Relaxed structures from a DFT study of these cases:
- solid Li2(diglyme)(hfac)2(H2O); molecular crystal, 2 formula units per primitive cell, an ordered model of a disordered crystal
- gaseous Li2(diglyme)(hfac)2(H2O); 2 formula units per primitive cell, an ordered model of a disordered crystal

They can include metastable forms, forms that only their symmetry keeps from distorting, and reference structures, such as a clean host or a free molecule. Many lattices were held, and may come from another functional.

The crystal (LiC8H9O4F6), relaxed in rev-vdW-DF2 with the lattice free:
{"group": "P-1", "cell": {"a": 9.24, "b": 11.499, "c": 12.262, "alpha": 113.02, "beta": 95.9, "gamma": 91.43}, "sites": [["C", "2i", 0.0309, 0.3287, 0.4385], ["C", "2i", 0.1389, 0.6272, 0.4176], ["C", "2i", 0.2115, 0.1816, 0.9315], ["C", "2i", 0.2132, 0.0465, 0.72], ["C", "2i", 0.219, 0.1672, 0.8132], ["C", "2i", 0.2235, 0.3173, 0.0296], ["C", "2i", 0.2259, 0.7868, 0.178], ["C", "2i", 0.2259, 0.0431, 0.5939], ["C", "2i", 0.2263, 0.7862, 0.0514], ["C", "2i", 0.2847, 0.6651, 0.8495], ["C", "2i", 0.2895, 0.6831, 0.9694], ["C", "2i", 0.3001, 0.6136, 0.4096], ["C", "2i", 0.3339, 0.5377, 0.7638], ["C", "2i", 0.4181, 0.167, 0.3625], ["C", "2i", 0.4712, 0.2793, 0.4768], ["C", "2i", 0.4712, 0.0688, 0.1613], ["F", "2i", 0.0903, 0.3502, 0.0674], ["F", "2i", 0.1374, 0.6881, 0.1753], ["F", "2i", 0.1448, 0.9432, 0.5082], ["F", "2i", 0.177, 0.8953, 0.2546], ["F", "2i", 0.1825, 0.1502, 0.581], ["F", "2i", 0.2163, 0.4502, 0.7173], ["F", "2i", 0.2736, 0.4074, 0.9938], ["F", "2i", 0.3149, 0.3245, 0.1271], ["F", "2i", 0.3623, 0.7749, 0.2262], ["F", "2i", 0.3678, 0.032, 0.57], ["F", "2i", 0.3897, 0.5494, 0.6696], ["F", "2i", 0.4357, 0.486, 0.8163], ["H", "2i", 0.0344, 0.3122, 0.3444], ["H", "2i", 0.0629, 0.243, 0.4519], ["H", "2i", 0.0753, 0.5404, 0.3531], ["H", "2i", 0.093, 0.0209, 0.1483], ["H", "2i", 0.103, 0.7086, 0.3978], ["H", "2i", 0.105, 0.411, 0.4974], ["H", "2i", 0.1112, 0.1257, 0.1034], ["H", "2i", 0.2304, 0.2509, 0.7933], ["H", "2i", 0.3012, 0.1714, 0.3349], ["H", "2i", 0.3271, 0.6045, 0.3211], ["H", "2i", 0.3339, 0.5288, 0.4247], ["H", "2i", 0.3361, 0.6126, 0.9987], ["H", "2i", 0.3567, 0.066, 0.1249], ["H", "2i", 0.418, 0.275, 0.552], ["H", "2i", 0.433, 0.0771, 0.3739], ["H", "2i", 0.4468, 0.3689, 0.4673], ["H", "2i", 0.457, 0.917, 0.8991], ["H", "2i", 0.4928, 0.9782, 0.1699], ["Li", "2i", 0.148, 0.9063, 0.8762], ["Li", "2i", 0.2794, 0.7685, 0.6572], ["O", "2i", 0.0642, 0.1077, 0.1647], ["O", "2i", 0.1172, 0.6478, 0.5379], ["O", "2i", 0.1671, 0.8751, 0.033], ["O", "2i", 0.1931, 0.0953, 0.9691], ["O", "2i", 0.204, 0.9401, 0.727], ["O", "2i", 0.2373, 0.7378, 0.8009], ["O", "2i", 0.3738, 0.7252, 0.5025], ["O", "2i", 0.4952, 0.8266, 0.726]]}

A free molecule (16 C, 12 F, 18 H, 2 Li and 8 O atoms), relaxed in rev-vdW-DF2:
56
pbc="F F F"
H 4.225 -1.269 -1.16
H -3.554 -1.127 2.966
H 2.704 -0.159 2.978
H 1.367 -0.745 3.541
H -0.339 -2.314 -1.136
H -0.947 -2.642 -2.799
H 0.696 -1.942 -2.556
H 0.161 2.062 2.042
H -0.192 3.824 1.914
H 1.278 3.129 1.131
H -1.536 -0.676 -4.171
H 0.092 0.03 -3.872
H 0.537 3.891 -1.063
H -0.921 4.643 -0.319
H -1.539 1.855 -4.285
H -2.62 1.217 -2.994
H -2.404 3.124 -1.61
H -1.298 3.99 -2.74
F 2.975 -4.647 -0.594
F 3.998 -4.061 1.261
F 4.839 -3.489 -0.684
F -3.23 -2.446 4.888
F -1.203 -2.047 5.636
F -1.607 -3.863 4.466
F 4.311 0.961 -2.002
F 2.3 1.012 -2.888
F 2.773 2.277 -1.154
F -3.232 0.753 -0.46
F -3.472 1.724 1.495
F -4.63 -0.08 1.014
O 1.759 -2.465 0.742
O -0.3 -1.846 2.981
C 3.271 -1.221 -0.642
C -2.536 -1.097 2.587
C 2.81 -2.355 0.07
C -1.516 -1.784 3.28
C 2.483 -0.074 -0.765
C -2.254 -0.338 1.448
O 1.736 -0.097 2.904
O -0.908 -0.647 -2.174
O -0.545 2.655 0.218
O -0.807 1.994 -2.326
O 1.352 0.147 -0.239
O -1.139 -0.21 0.86
C 3.672 -3.642 0.008
C -1.905 -2.54 4.574
C 2.988 1.045 -1.701
C -3.411 0.507 0.872
C -0.341 -1.962 -2.175
C 0.222 2.943 1.393
C -0.938 -0.057 -3.475
C -0.508 3.709 -0.745
C -1.569 1.308 -3.325
C -1.349 3.254 -1.916
Li 0.638 -0.994 1.381
Li -0.438 0.78 -0.68

A free molecule (16 C, 12 F, 18 H, 2 Li and 8 O atoms), relaxed in rev-vdW-DF2:
56
pbc="F F F"
H -0.168 3.785 2.543
H -2.216 -2.172 -3.62
H -0.915 2.531 -2.752
H 0.012 3.498 -1.946
H -2.193 -0.376 1.374
H -2.419 -1.417 2.825
H -1.435 0.089 2.934
H 1.775 0.498 -2.233
H 3.433 -0.138 -2.54
H 3.149 1.08 -1.239
H -0.455 -2.719 3.572
H 0.514 -1.203 3.64
H 4.009 -0.444 0.459
H 4.363 -1.669 -0.812
H 2.019 -3.133 3.218
H 1.025 -3.63 1.801
H 2.752 -3.254 0.22
H 3.949 -2.721 1.458
F -3.185 4.833 0.677
F -2.218 4.926 2.646
F -3.786 3.435 2.263
F -4.667 0.605 -3.892
F -3.75 -1.04 -5.022
F -2.98 1.007 -5.242
F 2.077 3.174 3.011
F 1.861 0.992 3.153
F 2.939 1.884 1.459
F 0.792 -2.985 -2.755
F -1.128 -3.974 -2.344
F 0.13 -3.283 -0.682
O -2.115 2.279 0.292
O -2.26 0.97 -2.507
C -0.4 3.045 1.782
C -1.93 -1.354 -2.965
C -1.686 3.039 1.189
C -2.489 -0.073 -3.166
C 0.546 2.066 1.469
C -0.979 -1.578 -1.966
O -0.124 2.562 -2.174
O -0.557 -1.494 1.876
O 2.437 -0.849 -0.846
O 2.053 -1.833 1.574
O 0.441 1.136 0.615
O -0.552 -0.753 -1.105
C -2.719 4.071 1.704
C -3.481 0.112 -4.34
C 1.86 2.049 2.279
C -0.306 -2.969 -1.939
C -1.716 -0.759 2.284
C 2.724 0.209 -1.768
C 0.176 -2.026 2.982
C 3.587 -1.287 -0.121
C 1.361 -2.768 2.407
C 3.123 -2.389 0.802
Li -1.023 1.186 -0.901
Li 0.744 -0.768 0.366
